Relaxed structures from a DFT study of perovskite PbTiO3; (001) film at 0% biaxial strain

They can include metastable forms, forms that only their symmetry keeps from distorting, and reference structures, such as a clean host or a free molecule. Many lattices were held, and may come from another functional. Learned potentials proposed many of the starting structures, and made any amorphous part.

A crystal, started in the perovskite structure (PbTiO3), relaxed in PBEsol while clamped as a (001) film:
{"group": "Amm2", "cell": {"a": 3.882, "b": 5.644, "c": 5.644}, "sites": [["O", "2b", 0.5, 0, 0.5257], ["O", "4d", 0, 0.2475, 0.7699], ["Pb", "2b", 0.5, 0, 0.9567], ["Ti", "2a", 0, 0, 0.4764]]}

A crystal, started in the perovskite structure (PbTiO3), relaxed in r2SCAN+rVV10 while clamped as a (001) film:
{"group": "Amm2", "cell": {"a": 3.895, "b": 5.637, "c": 5.637}, "sites": [["O", "2b", 0.5, 0, 0.525], ["O", "4d", 0, 0.2475, 0.7697], ["Pb", "2b", 0.5, 0, 0.9573], ["Ti", "2a", 0, 0, 0.4768]]}

A crystal, started in the perovskite structure (PbTiO3), relaxed in LDA while clamped as a (001) film:
{"group": "Amm2", "cell": {"a": 3.871, "b": 5.548, "c": 5.548}, "sites": [["O", "2b", 0.5, 0, 0.5225], ["O", "4d", 0, 0.2456, 0.7672], ["Pb", "2b", 0.5, 0, 0.9616], ["Ti", "2a", 0, 0, 0.4802]]}
